MgCd2SbClI2 (Pm)

This crystal was derived from Zn3AsClI2 (Pm; itself a constructed crystal) by replacing 33.3% of the Zn by Mg in an ordered pattern, then replacing Zn by Cd, then replacing As by Sb.

How was it computed?
r2SCAN: meta-GGA DFT (our DFT code), gave the structure
HSE06: hybrid DFT (VASP), relaxed for itself
PBEsol: plane-wave DFT (our DFT code), relaxed for itself

Computing times, on virtual CPUs of a shared AMD EPYC server
Method | k-points | One run
r2SCAN (our DFT code) | 4×6×4 | 1.7 min on 1 CPU
PBEsol (our DFT code) | 4×6×4 | 62 s on 1 CPU
r2SCAN+SOC (our DFT code) | 4×6×4 | 2.2 min on 2 CPUs
DD-r2SCANH (VASP) | 2×4×2 | not given
HSE06 (VASP) | 2×4×2 | not given
One run is the wall time to compute the 7-atom cell from scratch, at fixed geometry with those k-points, plus any analysis of its bands, orbitals and charges, which differs between methods. One run of DD-r2SCANH (VASP) leaves out the run for its permittivity. Semilocal runs correct the energies, forces and stresses of HSE06 (VASP) for a coarse k-mesh, and a single run's time leaves them out.

Spin-orbit coupling is left out of the properties listed below, though the crystal holds I and Sb. The formation energy's elemental references include the I2 molecule. The HSE06 k-mesh is coarse, which can put its gap about 0.05 eV off.

What does the calculation predict?
Property | Method and value
Band gap (eV) | r2SCAN gives 1.10, HSE06 gives 1.39, PBEsol gives 0.65
Formation energy (eV/atom) | r2SCAN gives −0.859, HSE06 gives −0.794, PBEsol gives −0.705
Volume per atom (Å³) | r2SCAN gives 38.00, HSE06 gives 38.50, PBEsol gives 36.82
Bulk modulus (GPa) | PBEsol gives 17
Harmonic-mean electron mass (m_e) | r2SCAN gives 0.244, HSE06 gives 0.236, PBEsol gives 0.197

In r2SCAN the gap is direct; the valence edge is mainly Sb p. The hybrid DD-r2SCANH in the program VASP disagrees on the band gap, giving 2.08 eV. Local-orbital PBEsol in the program CP2K has no result, as it failed a test of convergence.

What is known of its stability?
At 0 K, r2SCAN finds a vibration that is very soft or unstable.

Where are the atoms?
The crystal is monoclinic (Pm). Its primitive cell in extended XYZ format, in Å:
7
Lattice="7.4881 0 -0.0718 0 4.595 0 -0.1316 0 7.7328" pbc="T T T"
Cl 1.32 2.297 0.528
Mg 0.303 0 0.016
Cd 5.255 0 3.729
Cd 4.094 2.297 0.179
Sb 5.247 0 1.007
I 0.352 0 5.014
I 3.839 2.297 4.91